Relaxed structures: MgRuAs

In MgRuAs, one Ru atom in 8 was replaced by Mn, Fe or Co. All runs used one cell of 24 atoms, in which the atoms and the lattice relaxed.

MgRuAs (P4/nmm), relaxed in PBEsol:
{"group": "P4/nmm", "origin": 2, "cell": {"a": 4.125, "c": 5.949}, "sites": [["As", "2c", 0.25, 0.25, 0.7689], ["Mg", "2c", 0.25, 0.25, 0.3159], ["Ru", "2a", 0.25, 0.75, 0]]}

MgRuAs (P4/nmm), relaxed in HSEsol:
{"group": "P4/nmm", "origin": 2, "cell": {"a": 4.1, "c": 5.888}, "sites": [["As", "2c", 0.25, 0.25, 0.77], ["Mg", "2c", 0.25, 0.25, 0.3141], ["Ru", "2a", 0.25, 0.75, 0]]}

MgRuAs (P4/nmm), relaxed in HSE06:
{"group": "P4/nmm", "origin": 2, "cell": {"a": 4.13, "c": 5.914}, "sites": [["As", "2c", 0.25, 0.25, 0.7696], ["Mg", "2c", 0.25, 0.25, 0.3134], ["Ru", "2a", 0.25, 0.75, 0]]}

Mn substituting for Ru in MgRuAs (P4/nmm), 1 in 8, spin-polarized, relaxed in r2SCAN:
{"group": "I-4m2", "cell": {"a": 8.202, "c": 12.074}, "sites": [["As", "8i", 0, 0.2513, 0.6141], ["As", "8i", 0, 0.253, 0.1246], ["Mg", "8i", 0, 0.2507, 0.8393], ["Mg", "8i", 0, 0.2518, 0.346], ["Mn", "2a", 0, 0, 0], ["Ru", "2b", 0, 0, 0.5], ["Ru", "4f", 0, 0.5, 0.5007], ["Ru", "8g", 0.2433, 0.2433, 0]]}

Mn substituting for Ru in MgRuAs (P4/nmm), 1 in 8, spin-polarized, relaxed in PBEsol:
{"group": "I-4m2", "cell": {"a": 8.18, "c": 11.998}, "sites": [["As", "8i", 0, 0.2457, 0.119], ["As", "8i", 0, 0.2506, 0.6145], ["Mg", "8i", 0, 0.2495, 0.84], ["Mg", "8i", 0, 0.2519, 0.343], ["Mn", "2a", 0, 0, 0], ["Ru", "2b", 0, 0, 0.5], ["Ru", "4f", 0, 0.5, 0.5001], ["Ru", "8g", 0.2465, 0.2465, 0]]}

Fe substituting for Ru in MgRuAs (P4/nmm), 1 in 8, relaxed in r2SCAN:
{"group": "I-4m2", "cell": {"a": 8.242, "c": 11.844}, "sites": [["As", "8i", 0, 0.2412, 0.1157], ["As", "8i", 0, 0.2504, 0.617], ["Fe", "2a", 0, 0, 0], ["Mg", "8i", 0, 0.2467, 0.8444], ["Mg", "8i", 0, 0.2521, 0.3429], ["Ru", "2b", 0, 0, 0.5], ["Ru", "4f", 0, 0.5, 0.0002], ["Ru", "8g", 0.2492, 0.2492, 0]]}

Fe substituting for Ru in MgRuAs (P4/nmm), 1 in 8, relaxed in PBEsol:
{"group": "I-4m2", "cell": {"a": 8.199, "c": 11.887}, "sites": [["As", "8i", 0, 0.2411, 0.1144], ["As", "8i", 0, 0.2505, 0.616], ["Fe", "2a", 0, 0, 0], ["Mg", "8i", 0, 0.2476, 0.8427], ["Mg", "8i", 0, 0.2521, 0.341], ["Ru", "2b", 0, 0, 0.5], ["Ru", "4f", 0, 0.5, 0.0009], ["Ru", "8g", 0.2491, 0.2491, 0]]}

Co substituting for Ru in MgRuAs (P4/nmm), 1 in 8, relaxed in r2SCAN:
{"group": "I-4m2", "cell": {"a": 8.21, "c": 11.922}, "sites": [["As", "8i", 0, 0.2452, 0.1179], ["As", "8i", 0, 0.2508, 0.617], ["Co", "2a", 0, 0, 0], ["Mg", "8i", 0, 0.2452, 0.8441], ["Mg", "8i", 0, 0.2517, 0.3434], ["Ru", "2b", 0, 0, 0.5], ["Ru", "4f", 0, 0.5, 0.0006], ["Ru", "8g", 0.2474, 0.2474, 0]]}

Co substituting for Ru in MgRuAs (P4/nmm), 1 in 8, relaxed in PBEsol:
{"group": "I-4m2", "cell": {"a": 8.168, "c": 11.971}, "sites": [["As", "8i", 0, 0.2444, 0.1165], ["As", "8i", 0, 0.2513, 0.6156], ["Co", "2a", 0, 0, 0], ["Mg", "8i", 0, 0.2464, 0.8424], ["Mg", "8i", 0, 0.2513, 0.3412], ["Ru", "2b", 0, 0, 0.5], ["Ru", "4f", 0, 0.5, 0.0019], ["Ru", "8g", 0.2474, 0.2474, 0]]}

Co substituting for Ru in MgRuAs (P4/nmm), 1 in 8, relaxed in HSEsol:
{"group": "I-4m2", "cell": {"a": 8.124, "c": 11.841}, "sites": [["As", "8i", 0, 0.2468, 0.1161], ["As", "8i", 0, 0.2507, 0.6152], ["Co", "2a", 0, 0, 0], ["Mg", "8i", 0, 0.2443, 0.8435], ["Mg", "8i", 0, 0.2519, 0.3426], ["Ru", "2b", 0, 0, 0.5], ["Ru", "4f", 0, 0.5, 0], ["Ru", "8g", 0.2472, 0.2472, 0]]}

Co substituting for Ru in MgRuAs (P4/nmm), 1 in 8, relaxed in HSE06:
{"group": "I-4m2", "cell": {"a": 8.185, "c": 11.891}, "sites": [["As", "8i", 0, 0.2474, 0.1164], ["As", "8i", 0, 0.2504, 0.6155], ["Co", "2a", 0, 0, 0], ["Mg", "8i", 0, 0.244, 0.8439], ["Mg", "8i", 0, 0.2524, 0.343], ["Ru", "2b", 0, 0, 0.5], ["Ru", "4f", 0, 0.5, 0.5006], ["Ru", "8g", 0.2474, 0.2474, 0]]}
